Relaxed crystal structures

Sc3Ir2In3 (P-62m), relaxed in r2SCAN+rVV10:
{"group": "P-62m", "cell": {"a": 7.476, "c": 3.222}, "sites": [["Sc", "3f", 0.4209, 0, 0], ["Ir", "2d", "1/3", "2/3", 0.5], ["In", "3g", 0.7657, 0, 0.5]]}

ScVSi (P4/nmm), no spin, relaxed in r2SCAN+rVV10:
{"group": "P4/nmm", "origin": 2, "cell": {"a": 3.728, "c": 7.105}, "sites": [["Sc", "2c", 0.25, 0.25, 0.3485], ["V", "2a", 0.75, 0.25, 0], ["Si", "2c", 0.25, 0.25, 0.756]]}

ScVSi (Immm), relaxed in r2SCAN+rVV10:
{"group": "Immm", "cell": {"a": 3.596, "b": 3.874, "c": 14.365}, "sites": [["Sc", "4i", 0, 0, 0.174], ["V", "2b", 0, 0.5, 0.5], ["V", "2d", 0.5, 0, 0.5], ["Si", "4i", 0, 0, 0.375]]}

Sc3CuAl3Ge2 (P-62m), relaxed in r2SCAN+rVV10:
{"group": "P-62m", "cell": {"a": 6.7, "c": 3.945}, "sites": [["Sc", "3f", 0.4042, 0, 0], ["Cu", "1a", 0, 0, 0], ["Al", "3g", 0.7631, 0, 0.5], ["Ge", "2d", "1/3", "2/3", 0.5]]}

Sc3CuGa2 (P-3m1), relaxed in r2SCAN+rVV10:
{"group": "P-3m1", "cell": {"a": 4.663, "c": 11.442}, "sites": [["Sc", "2c", 0, 0, 0.2465], ["Sc", "2d", "1/3", "2/3", 0.0811], ["Sc", "2d", "1/3", "2/3", 0.585], ["Cu", "2d", "1/3", "2/3", 0.8264], ["Ga", "1a", 0, 0, 0], ["Ga", "1b", 0, 0, 0.5], ["Ga", "2d", "1/3", "2/3", 0.3257]]}

Sc3Pt2In3 (P-62m), relaxed in r2SCAN+rVV10:
{"group": "P-62m", "cell": {"a": 7.44, "c": 3.336}, "sites": [["Sc", "3f", 0.4211, 0, 0], ["Pt", "2d", "1/3", "2/3", 0.5], ["In", "3g", 0.7666, 0, 0.5]]}
